Relaxed structures from a DFT study of interstitial H near the interface of amorphous Al2O3 on β-Ga2O3(-201)

They can include metastable forms and reference structures, such as a clean host or a free molecule. Learned potentials proposed many of the starting structures, and made any amorphous part.

A periodic cell (Al48Ga60HO162, net moment 1 μB), relaxed in HSE06:
271
Lattice="10.5862 0 0 0.3246 10.5813 0 0 0 25.3893" pbc="T T T"
Al 0.45 9.945 0.012
Ga 5.956 8.706 0.093
Ga 3.655 6.675 0.191
Ga 9.871 2.257 0.331
Ga 7.823 0.153 0.405
Ga 1.68 4.247 0.432
O 5.428 6.964 0.745
O 3.364 4.876 0.818
O 7.587 9.089 1.023
O 0.977 2.681 1.068
O 6.202 4.037 1.149
O 0.374 5.52 1.055
O 8.37 6.141 1.149
O 4.754 9.975 1.079
O 9.582 0.477 1.161
O 6.647 1.453 1.243
O 3.877 1.928 1.223
O 2.595 7.701 1.271
O 10.47 8.505 1.3
O 1.833 10.439 1.297
O 8.81 3.392 1.385
Ga 6.443 5.906 1.954
Ga 4.335 3.784 2.08
Ga 3.198 9.299 2.125
Ga 2.07 1.618 2.219
Ga 1.019 7.207 2.23
Ga 8.672 8.036 2.179
Ga 5.055 0.823 2.395
Ga 9.395 4.946 2.446
Ga 7.274 2.901 2.456
Ga 10.828 10.117 2.614
O 2.759 3.231 3.146
O 4.949 5.354 3.123
O 7.081 7.363 3.147
O 9.872 6.722 3.249
O 3.31 0.405 3.278
O 5.505 2.55 3.324
O 7.695 4.616 3.354
O 2.044 6.039 3.412
O 4.261 8.223 3.386
O 1.467 8.838 3.393
O 9.238 9.461 3.438
O 0.624 1.079 3.466
O 6.451 10.296 3.491
O 8.328 1.78 3.599
O 10.517 3.932 3.571
Ga 3.741 6.532 3.911
Ga 5.96 8.592 3.965
Ga 1.655 4.364 4.074
Ga 7.791 0.118 4.161
Ga 10.021 2.259 4.152
H 6.108 6.222 4.983
Ga 3.193 0.519 5.138
Ga 9.761 6.889 5.124
Ga 5.373 2.643 5.185
Ga 7.721 4.603 5.184
Ga 1.384 8.956 5.234
O 4.897 0.951 5.706
O 0.861 7.276 5.731
O 3.075 9.425 5.725
O 7.077 3.029 5.776
O 9.317 5.206 5.755
O 6.463 5.887 5.82
O 3.72 6.594 5.843
O 1.513 4.486 5.944
O 5.877 8.66 5.872
O 7.69 0.244 6.005
O 2.065 1.704 5.964
O 9.879 2.386 6.003
O 4.234 3.832 5.963
O 8.619 8.049 5.968
O 10.804 10.165 5.982
Ga 4.106 8.345 6.912
Ga 0.517 1.123 6.992
Ga 8.123 2 7.047
Ga 2.679 3.227 6.975
Ga 10.319 4.126 7.02
Ga 4.775 5.356 7.013
Ga 1.881 6.232 6.967
Ga 7.082 7.571 7.023
Ga 9.259 9.591 6.987
Ga 6.256 10.505 6.983
O 5.319 7.088 7.943
O 2.545 7.772 7.94
O 9.329 0.768 8.017
O 6.55 1.442 8.021
O 0.931 2.89 8.007
O 8.736 3.569 8.012
O 3.095 5.024 8.006
O 0.353 5.659 8.02
O 7.462 9.245 8.008
O 4.724 9.875 7.961
O 1.558 0.049 8.217
O 3.734 2.178 8.21
O 5.914 4.319 8.178
O 8.085 6.405 8.18
O 10.284 8.514 8.221
Ga 3.253 0.491 8.768
Ga 5.408 2.65 8.796
Ga 7.589 4.752 8.82
Ga 9.775 6.847 8.798
Ga 1.399 8.948 8.778
Ga 5.182 7.247 9.836
Ga 9.207 0.904 9.878
Ga 0.799 3.036 9.871
Ga 2.98 5.149 9.885
Ga 7.355 9.368 9.88
O 0.319 1.349 10.411
O 2.501 3.461 10.41
O 4.687 5.577 10.414
O 6.874 7.675 10.405
O 9.05 9.801 10.42
O 3.133 0.629 10.629
O 8.049 2.107 10.645
O 10.224 4.231 10.643
O 4.018 8.429 10.617
O 1.266 9.081 10.638
O 6.192 10.572 10.625
O 5.306 2.776 10.657
O 7.48 4.889 10.677
O 1.831 6.336 10.681
O 9.666 6.982 10.662
Ga 1.361 0.275 11.634
Ga 4.646 9.98 11.628
Ga 6.486 1.531 11.654
Ga 3.539 2.408 11.672
Ga 8.673 3.653 11.667
Ga 5.702 4.53 11.716
Ga 0.258 5.762 11.694
Ga 7.894 6.631 11.717
Ga 2.462 7.871 11.667
Ga 10.091 8.732 11.674
O 1.988 1.809 12.638
O 10.708 10.288 12.627
O 4.736 1.179 12.72
O 6.932 3.301 12.743
O 4.125 3.966 12.659
O 6.321 6.074 12.697
O 8.522 8.18 12.658
O 2.881 9.607 12.67
O 7.523 0.449 12.844
O 9.717 2.579 12.842
O 9.12 5.417 12.779
O 0.68 7.537 12.791
O 5.685 8.913 12.835
O 1.299 4.678 12.86
O 3.466 6.845 12.953
Ga 9.221 0.901 13.353
Ga 0.825 2.999 13.394
Ga 7.366 9.356 13.418
Ga 2.965 5.152 13.461
Ga 5.162 7.275 13.466
Al 2.793 9.734 14.439
Al 4.67 1.213 14.523
Al 6.889 3.382 14.54
Al 9.143 5.495 14.601
Al 0.559 7.646 14.604
O 4.45 10.155 14.939
O 6.297 1.762 15.002
O 1.297 0.246 15.145
O 8.546 3.876 15.078
O 0.19 5.978 15.118
O 9.085 0.983 15.188
O 0.739 2.909 15.22
O 5.668 4.531 15.212
O 2.161 8.241 15.16
O 2.88 5.045 15.267
O 8.017 6.677 15.317
O 5.343 7.376 15.31
O 7.266 9.494 15.257
O 3.528 2.309 15.363
O 9.984 8.76 15.401
Al 6.437 6.072 15.916
Al 1.855 1.712 16.007
Al 7.309 0.677 16.112
Al 4.061 3.9 16.105
Al 9.645 2.732 16.211
Al 5.565 9.057 16.163
Al 10.497 10.359 16.174
Al 1.365 5.163 16.448
Al 8.457 8.301 16.426
Al 2.335 8.319 16.963
O 5.64 0.129 17.056
O 0.106 1.375 17.121
O 7.972 2.26 17.064
O 10.487 4.176 17.181
O 8.718 10.209 17.234
O 1.501 6.792 17.343
O 6.749 8.085 17.335
O 3.946 9.051 17.251
O 2.657 4.19 17.433
O 6.924 5.254 17.391
O 2.6 1.033 17.542
O 1.035 9.463 17.451
O 5.092 3.526 17.669
O 9.305 7.199 17.703
Al 4.089 0.141 17.907
Al 6.972 3.41 18.081
Al 1.074 0.43 18.28
Al 8.2 5.953 18.355
Al 3.812 4.126 18.728
Al 0.322 7.426 18.683
Al 7.785 0.545 18.81
Al 10.211 4.113 18.909
O 8.46 4.265 18.969
Al 6.623 8.279 19.105
O 6.619 1.923 19.161
O 10.695 5.753 19.549
O 2.101 7.916 19.616
O 4.359 0.451 19.655
O 4.166 5.572 19.663
O 7.471 6.812 19.714
O 4.918 8.35 19.702
O 7.54 9.639 19.697
O 1.154 0.184 19.949
O 9.13 0.691 19.886
O 0.45 2.882 19.854
O 10.299 8.592 19.913
O 3.475 2.947 19.998
Al 3.603 7.187 20.11
Al 5.206 2.074 20.269
Al 1.925 3.074 20.811
Al 1.224 9.114 20.833
Al 4.404 9.721 20.782
Al 10.513 1.282 20.895
Al 9.052 9.612 20.853
O 5.797 3.727 20.964
Al 5.018 5.307 21.336
Al 0.312 5.824 21.296
Al 7.976 6.501 21.385
O 1.651 4.663 21.661
O 9.226 5.242 21.823
O 4.084 6.873 21.792
O 2.905 9.435 21.752
O 1.555 1.834 21.948
O 8.639 8.035 21.907
O 10.59 10.246 21.91
O 5.396 1.482 21.964
O 0.894 7.322 21.991
O 6.398 6.249 22.068
O 5.531 9.331 22.071
O 9.48 2.213 22.229
O 8.136 10.541 22.316
Al 6.152 0.076 22.734
Al 5.595 3.142 22.751
O 4.276 4.418 22.759
Al 5.473 7.657 22.808
Al 8.876 3.74 22.886
Al 9.251 0.652 23.203
Al 2.634 4.766 23.157
O 7.18 3.702 23.48
Al 3.091 9.422 23.539
Al 1.723 1.73 23.668
Al 0.965 7.378 23.72
Al 8.615 8.31 23.65
O 6.908 7.984 23.97
O 3.041 0.543 24.087
O 2.047 3.417 24.142
O 2.183 6.141 24.201
O 9.851 7.055 24.227
O 4.255 8.175 24.167
O 1.516 8.959 24.248
O 0.226 1.035 24.348
O 5.262 2.426 24.396
O 9.733 4.162 24.389
O 9.405 9.735 24.394
O 6.186 10.511 24.487
O 8.252 1.674 24.664
Al 4.477 0.982 25.129
Al 6.813 2.881 25.132
Al 9.563 5.668 25.277

A periodic cell (Al96Ga120O324), relaxed in HSE06:
540
Lattice="10.9108 10.5813 0 -10.2616 10.5813 0 0 0 25.3893" pbc="T T T"
Al 0.46 9.939 0.026
Al 0.785 20.52 0.026
Ga -4.619 8.688 0.113
Ga 5.967 8.688 0.113
Ga 3.67 6.662 0.216
Ga 3.995 17.243 0.216
Ga -0.714 2.257 0.351
Ga 1.682 4.239 0.437
Ga -2.43 10.73 0.421
Ga 8.156 10.73 0.421
Ga -0.39 12.838 0.351
Ga 2.007 14.82 0.437
O 3.37 4.859 0.816
O -5.143 6.947 0.77
O 5.443 6.947 0.77
O 3.694 15.44 0.816
O -2.983 9.081 1.024
O 7.604 9.081 1.024
O 0.983 2.672 1.075
O 0.395 5.519 1.068
O -5.825 9.956 1.104
O 4.761 9.956 1.104
O 1.308 13.253 1.075
O 0.719 16.1 1.068
O -2.197 6.136 1.167
O -0.67 11.051 1.173
O 9.917 11.051 1.173
O -6.381 12.492 1.239
O 4.205 12.492 1.239
O -4.058 14.599 1.159
O 6.528 14.599 1.159
O -1.873 16.717 1.167
O 2.609 7.694 1.292
O -0.1 8.495 1.316
O -8.742 10.429 1.319
O 1.844 10.429 1.319
O -3.613 12.017 1.262
O 6.974 12.017 1.262
O 2.934 18.275 1.292
O 0.224 19.077 1.316
O -1.773 3.387 1.417
O -1.448 13.968 1.417
Ga -4.138 5.892 2.011
Ga -3.813 16.473 2.011
Ga -5.927 14.347 2.081
Ga 4.66 14.347 2.081
Ga 1.036 7.193 2.25
Ga -1.9 8.031 2.182
Ga -7.373 9.28 2.163
Ga 3.213 9.28 2.163
Ga -8.19 12.186 2.23
Ga 2.396 12.186 2.23
Ga 1.361 17.774 2.25
Ga -1.575 18.612 2.182
Ga -5.197 11.378 2.415
Ga 5.389 11.378 2.415
Ga -1.211 4.95 2.479
Ga -2.995 13.484 2.479
Ga 7.591 13.484 2.479
Ga -0.887 15.531 2.479
Ga 0.255 10.112 2.626
Ga 0.579 20.693 2.626
O 4.931 5.318 3.113
O -3.475 7.369 3.141
O 7.111 7.369 3.141
O 5.256 15.899 3.113
O 2.756 3.218 3.153
O 3.08 13.799 3.153
O -0.695 6.719 3.263
O -6.949 10.971 3.299
O 3.637 10.971 3.299
O -4.76 13.109 3.334
O 5.826 13.109 3.334
O -0.371 17.3 3.263
O -2.923 4.639 3.362
O 2.071 6.033 3.43
O -6.3 8.189 3.418
O 4.286 8.189 3.418
O 1.481 8.836 3.413
O -1.337 9.458 3.444
O 9.249 9.458 3.444
O -2.598 15.221 3.362
O 2.396 16.614 3.43
O 1.805 19.417 3.413
O 0.617 1.084 3.478
O -4.134 10.258 3.509
O 6.452 10.258 3.509
O 0.942 11.665 3.478
O -0.067 3.931 3.57
O -1.94 12.35 3.601
O 8.646 12.35 3.601
O 0.258 14.513 3.57
Ga 3.782 6.499 3.956
Ga -4.602 8.539 4.012
Ga 5.984 8.539 4.012
Ga 4.106 17.08 3.956
Ga -0.582 2.269 4.15
Ga 1.656 4.361 4.069
Ga -0.258 12.85 4.15
Ga 1.98 14.942 4.069
Ga -2.473 10.688 4.157
Ga 8.114 10.688 4.157
Ga -0.826 6.879 5.136
Ga -0.501 17.46 5.136
Ga -3.021 4.765 5.211
Ga -7.063 11.1 5.158
Ga 3.523 11.1 5.158
Ga -4.879 13.226 5.195
Ga 5.707 13.226 5.195
Ga -2.697 15.347 5.211
Ga 1.385 8.953 5.253
Ga 1.71 19.534 5.253
O -1.317 5.204 5.725
O 0.856 7.276 5.739
O -7.514 9.429 5.747
O 3.072 9.429 5.747
O -5.362 11.538 5.713
O 5.224 11.538 5.713
O -3.183 13.661 5.749
O 7.403 13.661 5.749
O -0.992 15.786 5.725
O 1.18 17.857 5.739
O 1.502 4.483 5.934
O 3.675 6.601 5.864
O -4.717 8.704 5.896
O 5.87 8.704 5.896
O 1.827 15.065 5.934
O 3.999 17.182 5.864
O -0.709 2.387 5.999
O -4.167 5.956 5.958
O -1.968 8.05 5.958
O 0.215 10.161 5.994
O -2.57 10.836 5.997
O 8.016 10.836 5.997
O -8.191 12.29 5.975
O 2.395 12.29 5.975
O -0.385 12.969 5.999
O -6.028 14.416 5.953
O 4.558 14.416 5.953
O -3.843 16.537 5.958
O -1.644 18.632 5.958
O 0.539 20.743 5.994
Ga 4.857 5.381 6.947
Ga -6.483 8.35 6.941
Ga 4.104 8.35 6.941
Ga 5.181 15.962 6.947
Ga 0.508 1.134 6.99
Ga 2.684 3.251 6.977
Ga -0.294 4.142 6.989
Ga 1.904 6.231 6.958
Ga -3.528 7.489 6.961
Ga 7.058 7.489 6.961
Ga -1.35 9.588 6.991
Ga 9.237 9.588 6.991
Ga -4.327 10.483 6.975
Ga 6.259 10.483 6.975
Ga 0.832 11.715 6.99
Ga -2.153 12.609 7.016
Ga 8.434 12.609 7.016
Ga 3.009 13.832 6.977
Ga 0.031 14.723 6.989
Ga 2.229 16.812 6.958
O 2.527 7.784 7.948
O 2.851 18.365 7.948
O 0.92 2.904 7.997
O -1.857 3.577 8.007
O 3.108 5.026 7.99
O 0.348 5.664 7.997
O -5.307 7.127 7.978
O 5.279 7.127 7.978
O -3.126 9.231 7.993
O 7.46 9.231 7.993
O -5.871 9.896 7.97
O 4.715 9.896 7.97
O -0.945 11.362 8.007
O 9.642 11.362 8.007
O -3.717 12.03 7.999
O 6.869 12.03 7.999
O 1.245 13.485 7.997
O -1.532 14.158 8.007
O 3.432 15.607 7.99
O 0.673 16.245 7.997
O -2.497 6.424 8.22
O -0.311 8.522 8.224
O -8.715 10.644 8.222
O 1.872 10.644 8.222
O -6.534 12.771 8.213
O 4.052 12.771 8.213
O -4.365 14.901 8.217
O 6.221 14.901 8.217
O -2.172 17.005 8.22
O 0.014 19.104 8.224
Ga -3.007 4.763 8.806
Ga -0.804 6.849 8.794
Ga 1.386 8.961 8.774
Ga -7.018 11.087 8.764
Ga 3.568 11.087 8.764
Ga -4.855 13.228 8.792
Ga 5.731 13.228 8.792
Ga -2.683 15.344 8.806
Ga -0.48 17.43 8.794
Ga 1.711 19.542 8.774
Ga -5.407 7.249 9.847
Ga 5.179 7.249 9.847
Ga 0.797 3.04 9.858
Ga 2.989 5.148 9.861
Ga -3.231 9.359 9.857
Ga 7.356 9.359 9.857
Ga -1.058 11.488 9.865
Ga 9.528 11.488 9.865
Ga 1.122 13.621 9.858
Ga 3.313 15.73 9.861
O 0.314 1.354 10.404
O 2.498 3.466 10.402
O 4.68 5.583 10.431
O -3.717 7.681 10.42
O 6.869 7.681 10.42
O -1.541 9.804 10.413
O 9.046 9.804 10.413
O 0.639 11.935 10.404
O 2.823 14.047 10.402
O 5.005 16.164 10.431
O -0.361 4.232 10.638
O -6.57 8.432 10.626
O 4.016 8.432 10.626
O 1.265 9.085 10.634
O -4.39 10.565 10.618
O 6.196 10.565 10.618
O -7.131 11.213 10.625
O 3.455 11.213 10.625
O -2.215 12.687 10.64
O 8.372 12.687 10.64
O -0.036 14.813 10.638
O 1.59 19.666 10.634
O -3.105 4.888 10.673
O 1.838 6.333 10.672
O -0.909 6.985 10.661
O -4.959 13.348 10.656
O 5.628 13.348 10.656
O -2.781 15.47 10.673
O 2.163 16.914 10.672
O -0.584 17.567 10.661
Ga -5.938 9.98 11.626
Ga 4.648 9.98 11.626
Ga -8.903 10.859 11.628
Ga 1.683 10.859 11.628
Ga -3.775 12.106 11.648
Ga 6.811 12.106 11.648
Ga -1.914 3.653 11.658
Ga 0.264 5.762 11.686
Ga -2.691 6.63 11.712
Ga 2.462 7.87 11.665
Ga -0.496 8.733 11.666
Ga -6.724 12.99 11.664
Ga 3.863 12.99 11.664
Ga -1.59 14.235 11.658
Ga -4.557 15.109 11.711
Ga 6.029 15.109 11.711
Ga 0.589 16.343 11.686
Ga -2.366 17.211 11.712
Ga 2.787 18.451 11.665
Ga -0.171 19.315 11.666
O 0.119 10.291 12.619
O -8.276 12.393 12.629
O 2.31 12.393 12.629
O 0.444 20.872 12.619
O -4.262 6.071 12.698
O -2.06 8.179 12.657
O -7.708 9.61 12.668
O 2.879 9.61 12.668
O -5.527 11.754 12.716
O 5.06 11.754 12.716
O -3.329 13.88 12.738
O 7.258 13.88 12.738
O -6.134 14.542 12.657
O 4.452 14.542 12.657
O -3.937 16.652 12.698
O -1.736 18.76 12.657
O -0.87 2.58 12.836
O -1.463 5.418 12.773
O 0.686 7.539 12.787
O -4.901 8.913 12.838
O 5.685 8.913 12.838
O -2.739 11.029 12.842
O 7.848 11.029 12.842
O -0.545 13.161 12.836
O -1.138 15.999 12.773
O 1.011 18.12 12.787
O 1.301 4.678 12.858
O 1.625 15.26 12.858
O 3.467 6.845 12.955
O 3.791 17.426 12.955
Ga 0.824 3 13.391
Ga -3.218 9.354 13.416
Ga 7.369 9.354 13.416
Ga -1.041 11.483 13.35
Ga 9.545 11.483 13.35
Ga 1.149 13.581 13.391
Ga 2.969 5.15 13.457
Ga -5.421 7.273 13.466
Ga 5.165 7.273 13.466
Ga 3.293 15.731 13.457
Al -7.791 9.732 14.437
Al 2.796 9.732 14.437
Al -5.59 11.79 14.521
Al 4.996 11.79 14.521
Al -3.37 13.961 14.537
Al 7.216 13.961 14.537
Al -1.44 5.495 14.597
Al 0.563 7.645 14.602
Al -1.116 16.076 14.597
Al 0.887 18.226 14.602
O -6.135 10.152 14.939
O 4.451 10.152 14.939
O -3.962 12.34 14.999
O 6.624 12.34 14.999
O -2.036 3.876 15.073
O 0.194 5.978 15.116
O -8.963 10.824 15.144
O 1.624 10.824 15.144
O -1.711 14.457 15.073
O 0.518 16.559 15.116
O 0.74 2.905 15.217
O 2.163 8.239 15.16
O -1.173 11.561 15.186
O 9.413 11.561 15.186
O 1.065 13.486 15.217
O -4.589 15.109 15.213
O 5.997 15.109 15.213
O 2.488 18.821 15.16
O 2.882 5.04 15.264
O -2.564 6.675 15.317
O -5.237 7.373 15.31
O 5.349 7.373 15.31
O -3.316 9.491 15.257
O 7.27 9.491 15.257
O 3.207 15.621 15.264
O -2.24 17.257 15.317
O -0.598 8.757 15.403
O -6.731 12.887 15.363
O 3.855 12.887 15.363
O -0.273 19.339 15.403
Al -4.143 6.069 15.917
Al -3.819 16.65 15.917
Al -8.404 12.29 16.008
Al 2.182 12.29 16.008
Al -2.951 11.257 16.114
Al 7.636 11.257 16.114
Al -6.197 14.478 16.107
Al 4.389 14.478 16.107
Al -0.938 2.732 16.21
Al -5.017 9.054 16.165
Al 5.569 9.054 16.165
Al -0.085 10.357 16.174
Al 10.502 10.358 16.174
Al -0.613 13.313 16.21
Al 1.37 5.162 16.449
Al -2.125 8.297 16.429
Al 8.461 8.297 16.429
Al 1.694 15.743 16.449
Al 2.338 8.318 16.964
Al 2.663 18.899 16.964
O 0.111 1.373 17.122
O -4.619 10.707 17.057
O 5.967 10.707 17.057
O 0.435 11.955 17.122
O -2.287 12.843 17.059
O 8.3 12.843 17.059
O -0.092 4.172 17.183
O -1.866 10.209 17.238
O 8.72 10.209 17.238
O 0.232 14.754 17.183
O 1.505 6.791 17.346
O -3.832 8.083 17.339
O 6.754 8.083 17.339
O -6.636 9.047 17.254
O 3.95 9.047 17.254
O 1.829 17.372 17.346
O 2.664 4.19 17.434
O -3.657 5.252 17.393
O 2.989 14.771 17.434
O -3.332 15.833 17.393
O 1.039 9.462 17.453
O -7.657 11.612 17.545
O 2.929 11.612 17.545
O 1.363 20.043 17.453
O -1.277 7.195 17.707
O -5.164 14.103 17.671
O 5.422 14.103 17.671
O -0.952 17.776 17.707
Al -6.169 10.718 17.911
Al 4.418 10.718 17.911
Al -3.284 13.987 18.081
Al 7.302 13.987 18.081
Al -9.184 11.01 18.284
Al 1.402 11.01 18.284
Al -2.381 5.948 18.36
Al -2.056 16.53 18.36
Al 3.818 4.12 18.732
Al 0.327 7.42 18.691
Al 4.142 14.701 18.732
Al 0.652 18.001 18.691
Al -2.472 11.117 18.819
Al 8.114 11.117 18.819
Al -0.369 4.107 18.913
Al -0.044 14.689 18.913
O -2.12 4.259 18.971
O -1.796 14.84 18.971
Al -3.958 8.271 19.112
Al 6.628 8.271 19.112
O -3.637 12.497 19.163
O 6.949 12.497 19.163
O 0.113 5.746 19.557
O 2.106 7.908 19.626
O 0.437 16.328 19.557
O 2.43 18.489 19.626
O 4.172 5.564 19.671
O -3.108 6.805 19.721
O -5.663 8.342 19.711
O 4.923 8.342 19.711
O -3.041 9.631 19.706
O 7.545 9.631 19.706
O -5.896 11.023 19.661
O 4.69 11.023 19.661
O 4.497 16.145 19.671
O -2.783 17.386 19.721
O 0.455 2.876 19.861
O -0.283 8.585 19.922
O -1.128 11.267 19.896
O 9.458 11.267 19.896
O 0.78 13.458 19.861
O 0.042 19.167 19.922
O -9.104 10.759 19.954
O 1.482 10.759 19.954
O -6.781 13.522 20.002
O 3.805 13.522 20.002
Al 3.609 7.179 20.12
Al 3.933 17.76 20.12
Al -5.047 12.647 20.276
Al 5.539 12.647 20.276
Al 1.931 3.067 20.819
Al 1.23 9.108 20.841
Al -6.175 9.713 20.792
Al 4.411 9.713 20.792
Al 2.256 13.648 20.819
Al 1.555 19.689 20.841
Al -0.068 1.275 20.904
Al -1.529 9.604 20.865
Al 9.057 9.604 20.865
Al 0.257 11.857 20.904
O -4.458 14.298 20.974
O 6.128 14.298 20.974
Al 5.025 5.298 21.345
Al 0.318 5.817 21.305
Al 5.349 15.879 21.345
Al 0.643 16.398 21.305
Al -2.603 6.494 21.395
Al -2.279 17.075 21.395
O 1.659 4.657 21.669
O 1.983 15.238 21.669
O -1.353 5.233 21.837
O -6.496 6.864 21.802
O 4.09 6.864 21.802
O -7.674 9.427 21.763
O 2.912 9.427 21.763
O -1.029 15.815 21.837
O -1.941 8.028 21.92
O 0.01 10.24 21.919
O -1.616 18.609 21.92
O 0.335 20.821 21.919
O 1.562 1.826 21.956
O 0.9 7.314 22.003
O -4.859 12.053 21.972
O 5.727 12.053 21.972
O 1.886 12.408 21.956
O 1.224 17.896 22.003
O -4.182 6.24 22.076
O 6.404 6.24 22.076
O -5.05 9.32 22.082
O 5.537 9.32 22.082
O -1.1 2.206 22.243
O -0.775 12.788 22.243
O -2.445 10.535 22.331
O 8.142 10.535 22.331
Al -4.106 10.647 22.749
Al 6.48 10.647 22.749
O 4.282 4.407 22.768
Al -5.106 7.647 22.821
Al 5.48 7.647 22.821
Al -4.661 13.712 22.762
Al 5.925 13.712 22.762
O 4.607 14.989 22.768
Al -1.704 3.733 22.904
Al -1.38 14.314 22.904
Al 2.641 4.759 23.168
Al -1.001 11.224 23.216
Al 9.585 11.224 23.216
Al 2.966 15.34 23.168
O -3.402 3.692 23.494
O -3.077 14.273 23.494
Al -7.486 9.41 23.553
Al 3.101 9.41 23.553
Al 1.728 1.721 23.677
Al 0.973 7.37 23.733
Al -1.964 8.3 23.665
Al 2.053 12.302 23.677
Al 1.297 17.951 23.733
Al -1.639 18.882 23.665
O -3.672 7.972 23.983
O 6.914 7.972 23.983
O 2.048 3.41 24.148
O -7.216 11.113 24.101
O 3.37 11.113 24.101
O 2.373 13.991 24.148
O 2.191 6.133 24.213
O -0.727 7.045 24.241
O -6.322 8.16 24.184
O 4.264 8.16 24.184
O 2.516 16.714 24.213
O -0.402 17.626 24.241
O 1.525 8.949 24.262
O 1.849 19.531 24.262
O 0.233 1.026 24.36
O -0.849 4.152 24.413
O -1.171 9.727 24.404
O 9.415 9.727 24.404
O 0.557 11.608 24.36
O -4.997 12.994 24.407
O 5.589 12.994 24.407
O -0.524 14.733 24.413
O -4.401 10.497 24.501
O 6.186 10.497 24.501
O -2.005 12.251 24.684
O 8.581 12.251 24.684
Al -5.779 11.55 25.145
Al 4.807 11.55 25.145
Al -3.45 13.453 25.148
Al 7.137 13.453 25.148
Al -1.007 5.662 25.299
Al -0.682 16.243 25.299
